Relaxed surfaces of BTiCo (P-62m)

Miller indices refer to the conventional cell with roughly a = 5.8 Å, c = 3.1 Å. A slab's termination, or an adsorbate's site, needn't be the most stable one. Unless it was free, the lattice is the bulk crystal's, which may come from another functional.

A (11-21) slab (15 B, 15 Co and 15 Ti atoms), relaxed in r2SCAN with the first 15 atoms held:
45
Lattice="6.5787 0 0 -1.0302 6.4976 0 0 0 24.314" pbc="T T F"
B 3.012 3.527 10.542
Co 4.377 5.126 10.579
B 2.259 0.078 11.606
B -0.277 2.244 11.606
Ti 4.493 0.764 11.785
Ti 0.051 4.557 11.785
Co 4.377 3.267 12.12
Co 2.541 4.835 12.12
Ti 1.957 2.291 12.314
Co 0.335 0.392 12.708
B 4.518 5.291 12.671
B 3.765 1.841 13.735
B 1.229 4.007 13.735
Ti 5.999 2.527 13.913
Ti 1.557 6.321 13.913
B 4.9 3.149 7.527
B 2.343 5.332 7.527
Ti 3.741 1.091 7.564
Ti 0.491 3.866 7.564
Ti 4.592 5.377 7.939
Co 6.166 1.506 8.042
Co 0.522 6.326 8.042
B 1.582 1.852 8.255
Co 2.95 3.455 8.412
B 4.813 0.475 9.483
B -0.284 4.828 9.483
Ti 5.116 2.8 9.73
Ti 1.964 5.491 9.73
Co 2.87 1.485 9.908
Co 1.018 3.067 9.908
Ti 0.471 0.552 10.164
Co 5.072 0.099 14.297
Co -0.697 5.025 14.297
Ti 3.458 4.049 14.45
Co 1.856 2.173 14.738
B 0.463 0.542 14.767
Ti 3.996 1.593 16.044
B 5.279 3.559 15.958
Ti 0.947 4.196 16.044
B 2.688 5.771 15.958
Co 1.804 0.211 16.2
Co -0.074 1.814 16.2
Ti 4.913 5.753 16.55
Co 3.225 3.777 16.721
B 1.823 2.135 16.8

A (20-21) slab (36 B, 36 Co and 36 Ti atoms), relaxed in r2SCAN:
108
Lattice="5.7768 0 0 0 16.0826 0 0 0 26.4502" pbc="T T F"
Co 4.344 1.347 7.657
Ti 1.784 6.944 7.992
Ti 4.747 14.955 7.983
B 2.755 4.885 8.114
B 5.714 12.88 8.13
B 0.025 2.608 8.352
Ti 2.398 2.552 8.366
Ti 5.374 10.533 8.352
B 2.973 10.682 8.407
Co 0.752 0.603 8.497
Co 0.773 4.566 8.491
Co 3.585 8.697 8.521
Co 3.718 12.578 8.497
B 2.872 0.243 8.574
Ti 4.514 6.236 8.599
Ti 1.674 14.268 8.617
B 5.702 8.199 8.654
Co 4.333 3.743 9.231
Co 1.483 11.784 9.258
Ti 1.677 9.245 9.899
Ti 4.567 1.197 9.973
B 2.871 7.195 9.958
B 0.026 15.24 9.97
Co 0.686 6.859 10.232
Co 3.598 14.912 10.203
Co 0.677 2.936 10.293
Ti 2.356 4.936 10.335
B 5.709 4.943 10.283
Co 3.606 10.985 10.307
B 2.863 12.984 10.297
Ti 5.273 12.983 10.34
Ti 1.686 0.666 10.633
B 2.867 2.67 10.62
Ti 4.57 8.708 10.619
B 0.002 10.714 10.604
Co 4.358 6.18 11.252
Co 1.498 14.239 11.267
B 5.761 1.633 11.943
Ti 4.57 3.651 11.898
B 2.872 9.67 11.91
Ti 1.698 11.694 11.895
Co 0.681 5.44 12.216
B 0.001 7.428 12.168
Ti 2.38 7.409 12.229
Co 3.598 13.5 12.218
B 2.923 15.48 12.173
Ti 5.286 15.45 12.248
Co 0.696 9.444 12.318
Co 3.578 1.41 12.354
Ti 1.678 3.106 12.598
B 2.872 5.125 12.58
Ti 4.585 11.149 12.584
B 0.008 13.169 12.589
Co 1.489 0.572 13.225
Co 4.377 8.638 13.225
B 5.76 4.085 13.871
Ti 4.566 6.104 13.853
B 2.897 12.123 13.862
Ti 1.697 14.143 13.866
Co 0.689 7.799 14.096
Co 3.585 15.848 14.132
Ti 5.268 1.801 14.222
Co 3.569 3.769 14.234
Ti 2.397 9.842 14.203
Co 0.709 11.792 14.232
B 2.889 1.782 14.282
B 0.035 9.812 14.277
B 2.872 7.577 14.507
B 5.76 15.622 14.54
Ti 1.682 5.558 14.552
Ti 4.587 13.598 14.556
Co 1.469 3.03 15.199
Co 4.386 11.053 15.183
Ti 1.681 0.501 15.831
B 5.756 6.539 15.831
Ti 4.574 8.543 15.817
B 2.891 14.579 15.846
Ti 5.244 4.274 16.115
Ti 2.384 12.309 16.11
Co 0.717 14.307 16.143
Co 3.574 2.351 16.218
B 2.82 4.266 16.167
Co 3.565 6.274 16.157
Co 0.71 10.38 16.248
B 5.751 12.308 16.153
B 5.759 2.015 16.492
Ti 1.678 8.012 16.477
B 2.914 10.052 16.481
Ti 4.566 16.047 16.551
Co 1.444 5.466 17.22
Co 4.371 13.508 17.192
B 2.814 1.011 17.796
Ti 4.563 11.025 17.834
Co 0.697 0.512 17.929
Ti 1.626 2.973 17.851
B 5.761 8.967 17.876
Co 3.662 4.643 17.959
Co 3.641 8.607 17.953
Co 0.83 12.714 17.954
B 0.084 14.61 18.043
B 2.913 6.601 18.099
Ti 5.286 6.658 18.084
Ti 2.485 14.759 18.098
B 5.643 4.325 18.336
B 2.825 12.412 18.321
Ti 4.672 2.265 18.458
Ti 1.859 10.337 18.467
Co 1.455 7.862 18.794

A (21-31) slab (21 B, 21 Co and 21 Ti atoms), relaxed in r2SCAN with the first 22 atoms held:
63
Lattice="6.5787 0 0 0.476 8.5311 0 0 0 25.7763" pbc="T T F"
Ti 2.587 1.732 11.268
Co 5.078 2.084 11.523
Co 1.841 4.221 11.58
B 2.735 7.978 11.672
Co 0.335 0.566 11.914
B 0.476 2.663 11.943
B 5.272 5.88 12.213
Ti 0.927 6.589 12.214
Ti 4.969 8.2 12.345
Ti 4.093 3.971 12.889
Co 6.584 4.323 13.144
Co 3.347 6.46 13.201
B 3.765 1.685 13.293
Co 1.841 2.805 13.535
B 1.982 4.902 13.564
Ti 1.957 0.297 13.835
B 6.778 8.119 13.834
Ti 5.999 1.908 13.966
Ti 5.599 6.209 14.51
Co 4.377 0.167 14.822
Co 1.511 6.562 14.765
B 5.272 3.924 14.914
Ti 0.432 1.487 7.537
B 1.263 7.814 7.472
Ti 3.443 8.429 7.461
Ti 6.74 5.788 8.064
Co 2.585 6.375 8.408
Co 5.967 8.324 8.352
B 6.294 3.501 8.46
B 4.613 6.729 8.549
Co 4.481 4.731 8.823
B 2.217 1.399 8.991
Ti 4.456 2.194 8.957
Ti 2.009 3.793 9.047
Ti 1.515 8.026 9.74
Co 4.007 8.343 9.827
Co 0.311 1.96 9.925
B 1.228 5.718 10.062
B 5.469 0.436 10.307
Co 5.876 6.81 10.263
B 3.749 3.632 10.597
Ti 6.011 4.333 10.606
Ti 3.485 5.965 10.711
Co 3.357 5.065 15.212
B 3.457 7.159 15.236
B 1.237 1.838 15.457
Ti 3.46 2.506 15.481
Ti 0.939 4.145 15.581
Ti 7.03 8.417 16.082
Co 5.883 2.341 16.335
Co 2.551 0.267 16.545
B 6.74 6.152 16.576
Co 4.863 7.178 16.688
B 4.489 0.729 16.882
B 2.78 4.085 17.142
Ti 5.007 4.69 17.088
Ti 2.355 6.369 17.244
Ti 1.536 2.278 17.7
Co 4.064 2.452 17.843
B 1.18 0.07 17.921
Co 0.748 4.527 17.861
Co 6.036 0.98 18.25
B 5.966 2.961 18.315

A (10-11) slab (24 B, 24 Co and 24 Ti atoms), relaxed in r2SCAN:
72
Lattice="5.7768 0 0 0 11.8215 0 0 0 25.3571" pbc="T T F"
Co 4.427 0.711 7.67
Ti 4.597 3.319 7.719
Ti 1.802 9.327 7.759
Co 3.695 5.634 8.13
Co 0.786 11.487 8.088
B 2.878 11.235 8.227
B 5.675 5.216 8.276
Ti 2.383 1.603 8.713
Ti 5.289 7.493 8.733
B 0.062 1.575 8.773
B 2.978 7.463 8.83
B 2.818 3.88 9.013
B 5.747 9.773 9.02
Co 0.662 3.513 9.262
Co 3.593 9.418 9.261
Ti 1.639 5.799 9.727
Ti 4.544 11.682 9.847
Co 4.351 2.525 10.006
Co 1.499 8.434 9.991
Ti 4.492 5.161 10.234
Ti 1.626 11.056 10.246
Co 0.687 1.566 10.761
Co 3.601 7.503 10.784
B 2.869 1.105 10.908
B 0.003 7.017 10.905
B 0.012 3.475 11.248
Ti 2.406 3.38 11.314
B 2.918 9.388 11.276
Ti 5.306 9.286 11.352
B 2.847 5.624 11.767
B 5.759 11.513 11.814
Co 0.694 5.28 12.112
Co 3.579 11.187 12.157
Ti 4.585 1.627 12.44
Ti 1.698 7.54 12.438
Co 4.368 4.193 12.665
Co 1.479 10.1 12.692
Ti 1.696 0.844 12.917
Ti 4.586 6.752 12.92
Co 0.69 3.105 13.2
Co 3.582 9.013 13.245
B 2.87 2.78 13.543
B 5.735 8.669 13.59
Ti 2.418 5.007 14.005
Ti 5.294 10.913 14.043
B 0.03 4.904 14.081
B 2.901 10.817 14.11
B 5.758 1.366 14.449
B 2.891 7.275 14.452
Co 3.576 0.905 14.596
Co 0.712 6.79 14.573
Ti 4.514 3.237 15.111
Ti 1.604 9.132 15.123
Co 4.387 5.858 15.366
Co 1.462 11.767 15.351
Ti 1.655 2.61 15.51
Ti 4.527 8.494 15.63
Co 0.705 4.874 16.096
Co 3.55 10.779 16.096
B 2.859 4.52 16.337
B 5.706 10.412 16.344
B 0.09 6.829 16.527
B 2.95 0.896 16.584
Ti 5.272 0.868 16.644
Ti 2.401 6.799 16.624
B 5.767 3.058 17.13
B 2.787 9.077 17.081
Co 0.806 8.659 17.227
Co 3.674 2.806 17.269
Ti 4.691 4.965 17.598
Ti 1.709 10.973 17.638
Co 1.539 1.76 17.687
